Relaxed structures: P6/mmm SrAg5(11-21) on Pbcn BiVO4(010)

1 cell of SrAg5(11-21) on 2 of BiVO4(010), with [2-1-1-3] along [10-1]; the film is strained by +1.6% and −2.0% in the plane and +0.5% along its normal. The learned potential PET-MAD placed the film on the substrate, for up to three pairs of terminations. DFT then relaxed up to 6 Å on each side of the interface, with the rest of the substrate held and the rest of the film rigid, and the same atoms of each slab alone.

The interface (25 Ag, 16 Bi, 64 O, 5 Sr and 16 V atoms), relaxed in r2SCAN+rVV10:
126
Lattice="5.0138 5.2567 0 -5.0138 5.2567 0 0 0 48" pbc="T T F"
O 1.741 2.43 6.509
O -1.748 5.453 6.502
O 3.266 5.453 6.502
O 1.741 7.686 6.509
Bi 0.001 3.939 7.478
V -2.508 6.568 7.458
V 2.506 6.568 7.458
Bi 0.001 9.196 7.478
O -1.226 2.207 8.371
O -3.784 5.672 8.376
O 1.23 5.672 8.376
O -1.226 7.463 8.371
O 1.199 3.08 9.222
O -1.198 4.799 9.219
O 3.816 4.799 9.219
O 1.199 8.337 9.222
V -2.508 3.944 10.059
V 2.506 3.944 10.059
Bi 0 1.316 10.169
Bi 0 6.572 10.169
O -1.792 2.84 11.092
O -3.222 5.048 11.094
O 1.792 5.048 11.094
O -1.792 8.096 11.092
O 0.737 2.415 12.449
O -0.737 5.47 12.449
O 4.276 5.47 12.449
O 0.737 7.671 12.449
Bi -2.507 3.942 13.344
Bi 2.507 3.942 13.344
V 0 1.314 13.496
V 0 6.571 13.496
O -1.279 2.19 14.352
O -3.735 5.695 14.352
O 1.279 5.695 14.352
O -1.279 7.447 14.352
O 1.279 3.066 15.161
O -1.279 4.819 15.161
O 3.735 4.819 15.161
O 1.279 8.323 15.161
V 0 3.942 16.017
V 0 9.199 16.017
Bi -2.507 6.571 16.17
Bi 2.507 6.571 16.17
O -0.737 2.842 17.065
O -4.276 5.043 17.065
O 0.737 5.043 17.065
O -0.737 8.099 17.065
O 1.77 2.415 18.411
O -1.77 5.47 18.411
O 3.244 5.47 18.411
O 1.769 7.671 18.411
Bi 0 3.942 19.306
Bi 0 9.199 19.306
V -2.507 6.571 19.459
V 2.507 6.571 19.459
O -1.228 2.19 20.315
O -3.786 5.695 20.315
O 1.228 5.695 20.315
O -1.228 7.447 20.315
O 1.228 3.066 21.124
O -1.228 4.819 21.124
O 3.786 4.819 21.124
O 1.228 8.323 21.124
V -2.507 3.942 21.98
V 2.507 3.942 21.98
Bi 0 1.314 22.132
Bi 0 6.571 22.132
O -1.77 2.842 23.027
O -3.244 5.043 23.027
O 1.769 5.043 23.027
O -1.77 8.099 23.027
O 0.743 2.437 24.389
O -0.735 5.479 24.411
O 4.279 5.457 24.38
O 0.748 7.677 24.386
Bi -2.498 3.954 25.245
Bi 2.491 3.94 25.253
V -0.002 1.314 25.404
V 0.007 6.592 25.437
O -1.304 2.174 26.254
O -3.719 5.721 26.269
O 1.288 5.694 26.289
O -1.305 7.457 26.276
O 1.266 8.308 27.082
O 1.28 3.124 27.171
O -1.297 4.802 27.161
O 3.757 4.807 27.183
Bi -2.565 6.601 28.001
Bi 2.548 6.571 27.983
V 0.038 9.173 28.02
V -0.028 3.961 28.059
O -0.756 2.757 28.97
O -4.146 5.014 28.98
O 0.635 5.114 29.136
O -0.657 8.013 29.058
Ag 2.439 4.227 30.946
Sr -0.109 6.606 30.937
Ag -2.744 4.238 30.982
Ag 1.496 1.677 31.096
Ag 3.224 6.937 31.085
Ag -0.167 10.268 32.318
Ag -2.655 5.624 33.424
Ag 2.347 5.634 33.412
Ag -1.841 8.259 33.361
Ag 1.515 8.261 33.361
Sr -0.17 3.065 33.487
Ag -0.153 6.394 34.603
Ag -1.823 4.496 35.83
Ag 1.52 4.496 35.83
Ag -2.659 7.124 35.83
Ag 2.355 7.124 35.83
Sr -0.152 9.752 35.83
Ag -0.151 2.605 37.032
Ag -2.68 3.302 38.227
Ag 2.374 3.302 38.228
Ag -3.513 5.938 38.216
Sr -0.147 5.933 38.232
Ag 3.211 5.939 38.217
Ag -0.154 9.32 39.468
Sr -0.153 2.174 40.6
Ag -2.655 4.747 40.629
Ag 2.344 4.745 40.627
Ag -1.795 7.371 40.64
Ag 1.486 7.371 40.641
Ag -0.155 5.336 41.506

The strained slab of P6/mmm SrAg5(11-21) alone (25 Ag and 5 Sr atoms), relaxed in r2SCAN+rVV10:
30
Lattice="5.0138 5.2567 0 -5.0138 5.2567 0 0 0 24" pbc="T T F"
Ag 1.425 1.622 6.719
Ag 3.292 6.879 6.721
Ag -2.609 4.208 6.819
Ag 2.314 4.207 6.82
Sr -0.148 6.732 6.803
Ag -0.147 10.173 7.934
Sr -0.146 3.038 9.158
Ag -2.676 5.695 9.161
Ag 2.383 5.694 9.162
Ag -1.784 8.309 9.19
Ag 1.492 8.309 9.189
Ag -0.146 6.355 10.343
Ag -1.816 4.493 11.578
Ag 1.527 4.493 11.578
Ag -2.652 7.121 11.578
Ag 2.362 7.121 11.578
Sr -0.145 9.749 11.578
Ag -0.145 2.602 12.779
Ag -2.673 3.299 13.975
Ag 2.381 3.299 13.976
Ag -3.507 5.935 13.964
Sr -0.14 5.93 13.979
Ag 3.218 5.936 13.964
Ag -0.147 9.317 15.215
Sr -0.146 2.171 16.347
Ag -2.648 4.744 16.377
Ag 2.35 4.742 16.375
Ag -1.788 7.368 16.387
Ag 1.493 7.368 16.388
Ag -0.148 5.333 17.254

The interface (25 Ag, 16 Bi, 64 O, 5 Sr and 16 V atoms), relaxed in r2SCAN+rVV10:
126
Lattice="5.0138 5.2567 0 -5.0138 5.2567 0 0 0 48" pbc="T T F"
O 1.741 2.43 6.673
O -1.748 5.453 6.667
O 3.266 5.453 6.667
O 1.741 7.686 6.673
Bi 0.001 3.939 7.642
V -2.508 6.568 7.622
V 2.506 6.568 7.622
Bi 0.001 9.196 7.642
O -1.226 2.207 8.535
O -3.784 5.672 8.54
O 1.23 5.672 8.54
O -1.226 7.463 8.535
O 1.199 3.08 9.386
O -1.198 4.799 9.383
O 3.816 4.799 9.383
O 1.199 8.337 9.386
V -2.508 3.944 10.224
V 2.506 3.944 10.224
Bi 0 1.316 10.333
Bi 0 6.572 10.333
O -1.792 2.84 11.257
O -3.222 5.048 11.258
O 1.792 5.048 11.258
O -1.792 8.096 11.257
O 0.737 2.415 12.613
O -0.737 5.47 12.613
O 4.276 5.47 12.613
O 0.737 7.671 12.613
Bi -2.507 3.942 13.508
Bi 2.507 3.942 13.508
V 0 1.314 13.66
V 0 6.571 13.66
O -1.279 2.19 14.516
O -3.735 5.695 14.516
O 1.279 5.695 14.516
O -1.279 7.447 14.516
O 1.279 3.066 15.325
O -1.279 4.819 15.325
O 3.735 4.819 15.325
O 1.279 8.323 15.325
V 0 3.942 16.181
V 0 9.199 16.181
Bi -2.507 6.571 16.334
Bi 2.507 6.571 16.334
O -0.737 2.842 17.229
O -4.276 5.043 17.229
O 0.737 5.043 17.229
O -0.737 8.099 17.229
O 1.77 2.415 18.575
O -1.77 5.47 18.575
O 3.244 5.47 18.575
O 1.769 7.671 18.575
Bi 0 3.942 19.471
Bi 0 9.199 19.471
V -2.507 6.571 19.623
V 2.507 6.571 19.623
O -1.228 2.19 20.479
O -3.786 5.695 20.479
O 1.228 5.695 20.479
O -1.228 7.447 20.479
O 1.228 3.066 21.288
O -1.228 4.819 21.288
O 3.786 4.819 21.288
O 1.228 8.323 21.288
V -2.507 3.942 22.144
V 2.507 3.942 22.144
Bi 0 1.314 22.296
Bi 0 6.571 22.296
O -1.77 2.842 23.191
O -3.244 5.043 23.191
O 1.769 5.043 23.191
O -1.77 8.099 23.191
O 0.721 2.433 24.571
O -0.739 5.485 24.57
O 4.261 5.48 24.566
O 0.739 7.668 24.556
Bi -2.511 3.961 25.408
Bi 2.521 3.956 25.405
V -0.002 1.322 25.602
V 0.001 6.585 25.61
O -3.701 5.711 26.418
O -1.308 7.467 26.444
O -1.27 2.212 26.488
O 1.298 5.673 26.462
O -1.271 4.861 27.247
O 1.237 8.259 27.236
O 1.291 3.07 27.332
O 3.728 4.837 27.288
V 0.017 4.019 28.115
V -0.033 9.134 28.138
Bi -2.509 6.595 28.198
Bi 2.497 6.568 28.168
O -4.194 4.967 29.098
O -0.749 3.014 29.241
O 0.728 5.17 29.159
O -0.796 8.047 29.157
Ag -0.108 1.089 30.781
Sr -0.079 4.319 31.315
Ag -3.381 4.343 31.643
Ag 3.241 4.33 31.629
Ag -2.62 6.983 31.705
Ag 2.428 6.951 31.726
Ag -0.085 7.69 32.837
Sr -0.1 0.543 34.007
Ag -1.714 5.726 34.02
Ag -2.67 3.146 34.099
Ag 2.483 3.146 34.103
Ag 1.515 5.733 34.059
Ag -0.103 3.854 35.302
Ag -1.778 1.965 36.476
Ag 1.565 1.965 36.476
Ag -2.613 4.593 36.476
Ag 2.401 4.593 36.476
Sr -0.106 7.222 36.476
Ag 4.907 5.333 37.684
Ag -1.756 8.644 38.847
Ag 1.539 8.643 38.845
Sr -0.105 3.412 38.858
Ag -2.613 6.013 38.897
Ag 2.402 6.014 38.897
Ag -0.107 6.78 40.093
Ag -2.673 7.495 41.24
Ag 2.457 7.494 41.239
Sr -0.105 10.207 41.183
Ag -1.653 4.811 41.295
Ag 1.434 4.808 41.296

The strained slab of P6/mmm SrAg5(11-21) alone (25 Ag and 5 Sr atoms), relaxed in r2SCAN+rVV10:
30
Lattice="5.0138 5.2567 0 -5.0138 5.2567 0 0 0 24" pbc="T T F"
Ag -0.124 1.074 6.69
Sr -0.124 4.294 7.539
Ag -3.454 4.325 7.574
Ag 3.206 4.326 7.576
Ag -2.658 6.955 7.64
Ag 2.411 6.956 7.64
Ag -0.123 7.664 8.75
Sr -0.122 0.53 9.933
Ag -2.692 3.161 10.038
Ag 2.445 3.161 10.038
Ag -1.776 5.764 10.016
Ag 1.53 5.763 10.015
Ag -0.123 3.848 11.198
Ag -1.794 1.966 12.427
Ag 1.549 1.966 12.427
Ag -2.629 4.595 12.427
Ag 2.384 4.595 12.427
Sr -0.123 7.223 12.427
Ag 4.891 5.334 13.634
Sr -0.121 3.413 14.808
Ag -2.63 6.015 14.848
Ag 2.386 6.015 14.847
Ag -1.772 8.645 14.798
Ag 1.523 8.644 14.796
Ag -0.123 6.781 16.044
Sr -0.121 10.209 17.134
Ag -1.669 4.812 17.246
Ag 1.418 4.81 17.246
Ag -2.689 7.497 17.191
Ag 2.441 7.496 17.189
